Relaxed structures: Fm-3m Al(111) on P63/mmc Nb2AlC(0001)

16 cells of Al(111) on 13 of Nb2AlC(0001), with [1-10] along [7-5-20]; the film is strained by −0.8% and −0.8% in the plane and +0.8% along its normal. The learned potential PET-MAD placed the film on the substrate, for up to three pairs of terminations. DFT then relaxed up to 6 Å on each side of the interface, with the rest of the substrate held and the rest of the film rigid, and the same atoms of each slab alone.

The interface (Al122C26Nb52), relaxed in r2SCAN+rVV10:
200
Lattice="-3.0966 10.7269 0 -7.7415 -8.0452 0 0 0 40.32" pbc="T T F"
Al -7.737 -6.26 7.425
Al -6.189 -3.578 7.425
Al -7.737 -0.896 7.425
Al -4.64 -0.896 7.425
Al -1.544 -0.896 7.425
Al -9.285 1.786 7.425
Al -6.189 1.786 7.425
Al -3.092 1.786 7.425
Al -7.737 4.467 7.425
Al -4.64 4.467 7.425
Al -1.544 4.467 7.425
Al -6.189 7.149 7.425
Al -3.092 7.149 7.425
Nb -7.743 -4.472 9.641
Nb -4.646 -4.472 9.641
Nb -9.291 -1.79 9.641
Nb -6.194 -1.79 9.641
Nb -3.098 -1.79 9.641
Nb -7.743 0.892 9.641
Nb -4.646 0.892 9.641
Nb -1.549 0.892 9.641
Nb -9.291 3.574 9.641
Nb -6.194 3.574 9.641
Nb -3.098 3.574 9.641
Nb -4.646 6.255 9.641
Nb -3.098 8.937 9.641
C -6.194 -5.363 10.877
C -7.742 -2.681 10.877
C -4.646 -2.682 10.877
C -9.291 0 10.877
C -6.194 0 10.877
C -3.097 0 10.877
C -0.001 0 10.877
C -7.742 2.682 10.877
C -4.646 2.682 10.877
C -1.549 2.682 10.877
C -6.194 5.364 10.877
C -3.097 5.364 10.877
C -4.646 8.045 10.877
Nb -7.741 -6.257 12.13
Nb -6.193 -3.576 12.13
Nb -7.741 -0.894 12.13
Nb -4.645 -0.894 12.13
Nb -1.548 -0.894 12.13
Nb -9.29 1.788 12.13
Nb -6.193 1.788 12.13
Nb -3.097 1.788 12.13
Nb -7.742 4.47 12.13
Nb -4.645 4.47 12.13
Nb -1.548 4.47 12.13
Nb -6.193 7.151 12.13
Nb -3.097 7.151 12.13
Al -7.741 -4.47 14.36
Al -4.645 -4.47 14.36
Al -9.29 -1.788 14.36
Al -6.193 -1.788 14.36
Al -3.097 -1.788 14.36
Al -7.741 0.894 14.36
Al -4.645 0.894 14.36
Al -1.548 0.894 14.36
Al -9.29 3.576 14.36
Al -6.193 3.576 14.36
Al -3.097 3.576 14.36
Al -4.645 6.257 14.36
Al -3.097 8.939 14.36
Nb -7.741 -6.234 16.617
Nb -6.199 -3.563 16.595
Nb -7.745 -0.894 16.585
Nb -4.635 -0.894 16.589
Nb -1.535 -0.888 16.598
Nb -9.291 1.8 16.588
Nb -6.186 1.789 16.588
Nb -3.083 1.783 16.618
Nb -7.746 4.481 16.591
Nb -4.65 4.46 16.601
Nb -1.561 4.467 16.616
Nb -3.104 7.146 16.59
Nb -6.194 7.152 16.588
C -4.654 -2.663 17.84
C -7.763 -2.648 17.836
C -9.293 0 17.803
C -6.192 -0.005 17.806
C -4.659 2.646 17.839
C -10.802 2.685 17.835
C -7.739 2.682 17.809
C -6.206 5.346 17.84
C -4.627 8.042 17.836
C -6.209 -5.327 17.862
C -3.059 -0.004 17.862
C -1.548 2.683 17.902
C -3.119 5.334 17.862
Nb -7.741 0.887 19.043
Nb -7.755 -4.369 19.11
Nb -4.638 -4.434 19.079
Nb -6.219 -1.766 19.109
Nb -3.063 -1.818 19.074
Nb -9.364 -1.748 19.087
Nb -4.64 0.804 19.087
Nb -1.455 0.861 19.107
Nb -6.202 3.531 19.107
Nb -3.167 3.514 19.105
Nb -9.223 3.618 19.087
Nb -4.684 6.24 19.081
Nb -3.059 8.947 19.104
Al -6.199 7.145 21.343
Al -5.78 -3.216 21.385
Al -8.204 -2.309 21.438
Al -1.435 -1.464 21.384
Al -4.073 -0.815 21.401
Al -6.551 -0.12 21.385
Al -9.213 0.346 21.38
Al -4.753 2.088 21.438
Al -7.473 2.418 21.379
Al -10.275 2.854 21.433
Al -5.181 4.644 21.385
Al -8.103 4.912 21.4
Al -3.31 6.593 21.404
Al -7.73 -5.282 21.589
Al -2.232 1.255 21.603
Al -2.426 3.959 21.605
Al -5.409 -1.349 23.734
Al -8.099 -0.681 23.74
Al -6.206 1.375 23.74
Al -8.934 1.98 23.742
Al -6.979 4.038 23.738
Al -3.112 8.028 23.729
Al -6.57 -6.074 23.814
Al -4.63 -4.024 23.773
Al -7.321 -3.381 23.775
Al -2.722 -2.026 23.767
Al -0.817 -0.023 23.779
Al -3.525 0.673 23.812
Al -1.549 2.675 23.842
Al -4.256 3.399 23.78
Al -2.303 5.396 23.811
Al -5.039 6.053 23.772
Al -8.132 -6.47 26.089
Al -6.196 -4.459 26.089
Al -8.906 -3.788 26.089
Al -4.261 -2.447 26.089
Al -6.97 -1.777 26.089
Al -9.68 -1.106 26.089
Al -2.325 -0.436 26.089
Al -5.035 0.234 26.089
Al -7.744 0.905 26.089
Al -10.454 1.575 26.089
Al -3.1 2.246 26.089
Al -5.809 2.916 26.089
Al -8.519 3.587 26.089
Al -3.874 4.927 26.089
Al -6.583 5.598 26.089
Al -4.648 7.609 26.089
Al -7.745 -4.906 28.403
Al -5.809 -2.894 28.403
Al -8.519 -2.224 28.403
Al -3.874 -0.883 28.403
Al -6.583 -0.213 28.403
Al -9.293 0.458 28.403
Al -1.938 1.128 28.403
Al -4.648 1.799 28.403
Al -7.357 2.469 28.403
Al -10.067 3.14 28.403
Al -2.712 3.81 28.403
Al -5.422 4.48 28.403
Al -8.132 5.151 28.403
Al -3.487 6.492 28.403
Al -6.196 7.162 28.403
Al -4.261 9.173 28.403
Al -6.582 -6.026 30.712
Al -4.647 -4.015 30.712
Al -7.356 -3.344 30.712
Al -2.711 -2.003 30.712
Al -5.421 -1.333 30.712
Al -8.13 -0.663 30.712
Al -0.776 0.008 30.712
Al -3.485 0.678 30.712
Al -6.195 1.349 30.712
Al -8.904 2.019 30.712
Al -1.55 2.689 30.712
Al -4.26 3.36 30.712
Al -6.969 4.03 30.712
Al -2.324 5.371 30.712
Al -5.034 6.042 30.712
Al -3.098 8.053 30.712
Al -8.135 -6.475 33.04
Al -6.2 -4.464 33.04
Al -8.909 -3.794 33.04
Al -4.265 -2.453 33.04
Al -6.974 -1.782 33.04
Al -9.684 -1.112 33.04
Al -2.329 -0.441 33.04
Al -5.039 0.229 33.04
Al -7.748 0.9 33.04
Al -10.458 1.57 33.04
Al -3.103 2.24 33.04
Al -5.813 2.911 33.04
Al -8.522 3.581 33.04
Al -3.877 4.922 33.04
Al -6.587 5.593 33.04
Al -4.652 7.604 33.04

The strained slab of Fm-3m Al(111) alone (Al96), relaxed in r2SCAN+rVV10:
96
Lattice="-3.0966 10.7269 0 -7.7415 -8.0452 0 0 0 25.6" pbc="T T F"
Al -7.736 -4.917 7.006
Al -5.801 -2.905 7.006
Al -8.51 -2.235 7.006
Al -3.865 -0.894 7.006
Al -6.575 -0.223 7.006
Al -9.284 0.447 7.006
Al -1.93 1.117 7.006
Al -4.639 1.788 7.006
Al -7.349 2.458 7.006
Al -10.058 3.129 7.006
Al -2.704 3.799 7.006
Al -5.414 4.47 7.006
Al -8.123 5.14 7.006
Al -3.478 6.481 7.006
Al -6.188 7.151 7.006
Al -4.252 9.163 7.006
Al -6.577 -6.033 9.335
Al -4.642 -4.021 9.335
Al -7.351 -3.351 9.335
Al -2.706 -2.01 9.335
Al -5.416 -1.34 9.335
Al -8.126 -0.669 9.335
Al -0.771 0.001 9.335
Al -3.481 0.672 9.335
Al -6.19 1.342 9.335
Al -8.9 2.013 9.335
Al -1.545 2.683 9.335
Al -4.255 3.353 9.335
Al -6.964 4.024 9.335
Al -2.319 5.365 9.335
Al -5.029 6.035 9.335
Al -3.093 8.046 9.335
Al -8.13 -6.478 11.643
Al -6.195 -4.467 11.643
Al -8.905 -3.796 11.643
Al -4.26 -2.456 11.643
Al -6.969 -1.785 11.643
Al -9.679 -1.115 11.643
Al -2.324 -0.444 11.643
Al -5.034 0.226 11.643
Al -7.743 0.897 11.643
Al -10.453 1.567 11.643
Al -3.099 2.237 11.643
Al -5.808 2.908 11.643
Al -8.518 3.578 11.643
Al -3.873 4.919 11.643
Al -6.582 5.59 11.643
Al -4.647 7.601 11.643
Al -7.743 -4.914 13.957
Al -5.808 -2.903 13.957
Al -8.518 -2.232 13.957
Al -3.873 -0.891 13.957
Al -6.582 -0.221 13.957
Al -9.292 0.45 13.957
Al -1.937 1.12 13.957
Al -4.647 1.79 13.957
Al -7.356 2.461 13.957
Al -10.066 3.131 13.957
Al -2.711 3.802 13.957
Al -5.421 4.472 13.957
Al -8.13 5.143 13.957
Al -3.486 6.483 13.957
Al -6.195 7.154 13.957
Al -4.26 9.165 13.957
Al -6.581 -6.034 16.265
Al -4.645 -4.023 16.265
Al -7.355 -3.353 16.265
Al -2.71 -2.012 16.265
Al -5.42 -1.341 16.265
Al -8.129 -0.671 16.265
Al -0.775 0 16.265
Al -3.484 0.67 16.265
Al -6.194 1.34 16.265
Al -8.903 2.011 16.265
Al -1.549 2.681 16.265
Al -4.258 3.352 16.265
Al -6.968 4.022 16.265
Al -2.323 5.363 16.265
Al -5.032 6.033 16.265
Al -3.097 8.045 16.265
Al -8.134 -6.484 18.594
Al -6.199 -4.472 18.594
Al -8.908 -3.802 18.594
Al -4.263 -2.461 18.594
Al -6.973 -1.79 18.594
Al -9.682 -1.12 18.594
Al -2.328 -0.45 18.594
Al -5.038 0.221 18.594
Al -7.747 0.891 18.594
Al -10.457 1.562 18.594
Al -3.102 2.232 18.594
Al -5.812 2.902 18.594
Al -8.521 3.573 18.594
Al -3.876 4.914 18.594
Al -6.586 5.584 18.594
Al -4.651 7.596 18.594
